Relaxed surfaces of AlCo (Pm-3m)

Miller indices refer to the conventional cell with roughly a = 2.8 Å. A slab's termination, or an adsorbate's site, needn't be the most stable one. Unless it was free, the lattice is the bulk crystal's, which may come from another functional.

A (110) slab (6 Al and 6 Co atoms), relaxed in r2SCAN:
12
Lattice="2.8822 0 0 0 3.9731 0 0 0 23.9527" pbc="T T F"
Al 0 0 6.965
Co 1.441 1.987 7.023
Co 1.441 0 9.021
Al 0 1.987 8.977
Al 0 0 10.983
Co 1.441 1.987 10.983
Co 1.441 0 12.969
Al 0 1.987 12.97
Co 1.441 1.987 14.931
Al 0 0 14.976
Co 1.441 0 16.929
Al 0 1.987 16.988

A (110) slab with Cl added as an adsorbate (24 Al, 1 Cl and 24 Co atoms, net moment 0.1 μB), relaxed in r2SCAN with the first 24 atoms held:
49
Lattice="5.7644 3.9731 0 -5.7644 3.9731 0 0 0 23.9527" pbc="T T F"
Al 0 0 5.715
Al -2.882 3.973 5.715
Al 0 3.973 5.715
Al 2.882 3.973 5.715
Co -1.441 1.987 5.773
Co 1.441 1.987 5.773
Co -1.441 5.96 5.773
Co 1.441 5.96 5.773
Al -2.882 1.987 7.727
Al 0 1.987 7.727
Al 2.882 1.987 7.727
Al 0 5.96 7.727
Co -4.323 3.973 7.771
Co -1.441 3.973 7.771
Co 1.441 3.973 7.771
Co 4.323 3.973 7.771
Al 0 0 9.733
Co -1.441 1.987 9.733
Co 1.441 1.987 9.733
Al -2.882 3.973 9.733
Al 0 3.973 9.733
Al 2.882 3.973 9.733
Co -1.441 5.96 9.733
Co 1.441 5.96 9.733
Al -2.882 1.987 11.72
Al -0.007 1.987 11.72
Al 2.882 1.986 11.713
Co -4.324 3.974 11.723
Co -1.441 3.974 11.723
Co 1.439 3.972 11.723
Co 4.325 3.972 11.723
Al 0.007 5.96 11.72
Co -1.456 1.985 13.705
Co 1.432 1.989 13.679
Al -5.752 3.973 13.728
Al -2.882 3.977 13.717
Al -0.012 3.973 13.728
Al 2.882 3.966 13.708
Co -1.432 5.962 13.679
Co 1.456 5.958 13.705
Al -0.019 1.992 15.721
Al 2.882 2.066 15.691
Co 1.404 3.943 15.689
Co 4.36 3.943 15.689
Co -4.272 4.036 15.703
Co -1.492 4.036 15.703
Al 2.882 5.863 15.704
Al 0.019 5.965 15.721
Cl -2.882 3.353 17.525
